Relaxed structures from a DFT study of these cases:
- an O dangling bond (backed by one Hf) with Cl in place of the O near the interface of amorphous HfO2 on monolayer WSe2
- an O dangling bond (backed by one Hf) near the interface of amorphous HfO2 on monolayer WSe2

They can include metastable forms and reference structures, such as a clean host or a free molecule. Learned potentials proposed many of the starting structures, and made any amorphous part.

A periodic cell (ClH7Hf50O103Se32W16), relaxed in HSE06+D3(BJ):
209
Lattice="13.1978 0 0 0 11.4296 0 0 0 20.1295" pbc="T T T"
Se 8.647 0.711 1.529
Se 6.966 3.559 1.53
Se 10.312 3.558 1.531
Se 8.637 6.442 1.525
Se 10.305 9.29 1.548
Se 2.015 0.698 1.606
Se 5.306 0.728 1.598
Se 11.949 0.71 1.558
Se 3.649 3.535 1.602
Se 0.391 3.562 1.563
Se 2.021 6.427 1.588
Se 5.279 6.422 1.562
Se 11.954 6.416 1.554
Se 0.389 9.279 1.576
Se 3.643 9.322 1.604
Se 6.997 9.306 1.559
W 5.332 2.637 3.229
W 8.645 2.62 3.171
W 11.929 2.618 3.206
W 0.37 5.465 3.223
W 3.652 5.455 3.225
W 6.983 5.475 3.163
W 10.289 5.468 3.177
W 2.029 8.33 3.242
W 8.645 8.342 3.187
W 11.932 8.318 3.21
W 5.322 8.355 3.189
W 0.372 11.179 3.245
W 7.002 11.208 3.202
W 10.286 11.195 3.198
W 2.009 2.599 3.252
W 3.667 11.196 3.266
Se 8.647 0.733 4.849
Se 7.023 3.591 4.824
Se 10.271 3.578 4.842
Se 5.334 6.434 4.804
Se 8.632 6.422 4.812
Se 6.99 9.29 4.84
Se 2.007 0.701 4.92
Se 5.368 0.736 4.887
Se 11.908 0.727 4.86
Se 0.353 3.572 4.882
Se 3.66 3.56 4.886
Se 2.007 6.415 4.878
Se 11.909 6.416 4.867
Se 0.369 9.261 4.883
Se 3.692 9.273 4.894
Se 10.281 9.287 4.857
H 5.878 6.513 7.011
H 2.81 5.622 7.236
O 5.442 3.41 7.276
H 8.379 6.996 7.358
Cl 12.987 11.023 7.643
O 1.094 2.339 7.704
O 3.531 6.037 7.718
O 10.996 2.458 7.824
O 6.175 6.205 7.877
O 8.299 7.693 8.018
Hf 5.968 1.685 8.073
O 3.998 0.953 8.248
O 2.702 9.39 8.233
O 7.973 1.294 8.427
O 13.054 5.027 8.453
Hf 12.714 3.147 8.579
O 1.036 7.581 8.633
Hf 5.03 4.652 8.762
O 11.878 8.526 8.915
O 10.577 6.323 8.975
O 5.993 11.172 8.977
Hf 2.4 1.913 9.065
Hf 3.041 7.514 9.085
O 3.202 3.842 9.248
O 5.006 8.644 9.169
Hf 9.907 1.964 9.324
Hf 9.914 8.192 9.321
Hf 0.623 9.488 9.259
Hf 4.019 10.51 9.277
Hf 12.613 6.636 9.509
Hf 6.672 7.457 9.475
O 8.766 3.67 9.609
O 5.816 2.821 9.698
O 9.835 11.147 9.716
O 2.084 0.003 9.85
O 8.049 9.146 9.865
Hf 7.783 11.19 9.885
O 4.486 6.381 10.079
O 0.794 2.836 10.228
O 6.568 5.312 10.245
O 11.667 1.291 10.33
O 11.3 3.623 10.322
Hf 9.882 5.129 10.569
O 1.967 6.197 10.655
O 2.273 9.042 10.652
O 8.815 7.003 10.764
Hf 7.274 3.306 11.039
O 13.012 10.519 10.976
O 8.361 1.401 11.087
O 3.172 2.143 11.147
Hf 2.313 4.229 11.098
O 13.19 7.951 11.104
O 10.484 8.948 11.216
O 11.546 6.079 11.326
O 4.314 10.754 11.343
Hf 11.101 11.061 11.364
O 6.389 7.844 11.57
O 7.076 10.469 11.715
Hf 12.564 2.58 11.8
Hf 5.295 6.05 11.921
Hf 1.654 10.973 11.863
O 8.818 4.329 12.108
Hf 1.785 7.681 12.124
Hf 8.444 8.711 12.075
O 6.277 1.875 12.306
O 3.797 4.726 12.319
Hf 4.38 1.247 12.408
O 0.793 4.176 12.383
O 3.845 7.81 12.513
O 6.305 4.387 12.609
Hf 11.72 7.631 12.62
Hf 5.29 9.365 12.63
O 0.741 1.22 12.667
O 11.262 1.166 12.802
O 9.381 10.644 12.886
Hf 7.631 0.505 13.131
O 1.361 9.438 13.178
O 2.933 0.157 13.345
O 11.704 3.663 13.319
O 0.443 6.952 13.483
O 9.772 8.068 13.526
O 5.589 11.279 13.633
O 7.16 8.91 13.704
O 11.956 9.46 13.684
O 8.564 2.235 13.791
O 3.686 2.481 13.951
Hf 7.89 4.221 13.951
Hf 13.14 4.991 14.107
O 8.018 6.225 14.119
O 11.411 6.183 14.104
O 5.298 6.322 14.065
Hf 10.52 2.341 14.289
Hf 4.375 4.33 14.4
Hf 1.873 1.54 14.456
O 2.805 5.561 14.597
O 4.841 8.995 14.659
O 0.64 3.091 14.828
Hf 10.293 9.99 14.755
O 6.305 3.888 15.124
Hf 6.666 7.542 15.116
Hf 0.375 9.408 15.091
O 7.666 11.368 15.127
O 9.62 4.239 15.163
Hf 9.767 6.497 15.183
Hf 3.551 7.271 15.254
O 10.174 0.606 15.352
O 1.243 11.247 15.449
Hf 5.635 10.742 15.585
O 2.104 8.579 15.751
O 10.173 8.359 15.971
O 11.934 10.323 16.02
O 11.493 2.562 16.121
O 13.124 5.162 16.119
O 5.226 7.083 16.426
O 2.279 2.084 16.462
O 4.265 3.935 16.504
O 7.979 6.85 16.469
O 6.686 9.361 16.624
O 6.077 1.149 16.671
O 12.972 7.988 16.761
O 4.025 11.091 16.829
O 8.147 2.848 16.907
Hf 0.235 3.207 16.898
Hf 8.31 0.773 16.955
Hf 6.217 3.391 17.105
O 10.234 5.826 17.09
O 2.984 6.591 17.083
Hf 11.394 0.555 17.179
Hf 10.109 3.718 17.286
O 9.597 10.618 17.286
Hf 1.951 0.167 17.412
O 0.086 1.187 17.607
Hf 1.702 8.006 17.81
Hf 12.393 6.141 17.865
Hf 10.724 8.921 17.854
O 9.98 1.69 18.023
Hf 3.222 3.127 18.062
O 6.45 5.145 18.077
O 11.921 4.107 18.16
O 1.432 3.784 18.337
Hf 4.738 6.492 18.251
O 1.383 9.952 18.274
Hf 5.088 0.517 18.441
Hf 8.142 6.429 18.355
O 7.296 0.064 18.565
Hf 7.071 9.448 18.585
O 5.224 2.588 18.679
O 8.851 8.365 18.66
O 11.787 10.509 18.709
O 3.114 1.152 18.783
O 9.008 4.587 18.938
O 0.811 6.626 18.856
O 11.298 7.413 18.913
O 6.457 7.503 18.932
O 3.61 8.098 18.939
H 12.737 10.354 18.851
O 3.628 4.971 19.133
H 2.707 5.281 19.215
H 4.11 8.926 19.158
O 5.255 10.099 19.177
H 8.507 4.002 19.513
